Relaxed structures: Nb2Ni

In Nb2Ni, every Ni atom was replaced by Cu, Pd or Pt. Each began in the structure of Nb2Ni, and the atoms and the lattice relaxed within its symmetry.

Nb2Pd (I4/mcm), relaxed in HSE12:
{"group": "I4/mcm", "cell": {"a": 6.348, "c": 5.125}, "sites": [["Nb", "8h", 0.1512, 0.3488, 0.5], ["Pd", "4a", 0, 0, 0.25]]}

Nb2Pd (I4/mcm), relaxed in HSE06:
{"group": "I4/mcm", "cell": {"a": 6.351, "c": 5.131}, "sites": [["Nb", "8h", 0.1507, 0.3493, 0.5], ["Pd", "4a", 0, 0, 0.25]]}

Nb2Pd (I4/mcm), held on the lattice of Nb2Ni, relaxed in r2SCAN:
{"group": "I4/mcm", "cell": {"a": 6.205, "c": 4.855}, "sites": [["Nb", "8h", 0.1502, 0.3498, 0.5], ["Pd", "4a", 0, 0, 0.25]]}

Nb2Pd (I4/mcm), held on the lattice of Nb2Ni, relaxed in PBEsol:
{"group": "I4/mcm", "cell": {"a": 6.162, "c": 4.817}, "sites": [["Nb", "8h", 0.1501, 0.3499, 0.5], ["Pd", "4a", 0, 0, 0.25]]}

Nb2Pd (I4/mcm), held on the lattice of Nb2Ni, relaxed in HSE12:
{"group": "I4/mcm", "cell": {"a": 6.167, "c": 4.852}, "sites": [["Nb", "8h", 0.151, 0.349, 0.5], ["Pd", "4a", 0, 0, 0.25]]}

Nb2Pd (I4/mcm), held on the lattice of Nb2Ni, relaxed in HSE06:
{"group": "I4/mcm", "cell": {"a": 6.177, "c": 4.849}, "sites": [["Nb", "8h", 0.1506, 0.3494, 0.5], ["Pd", "4a", 0, 0, 0.25]]}
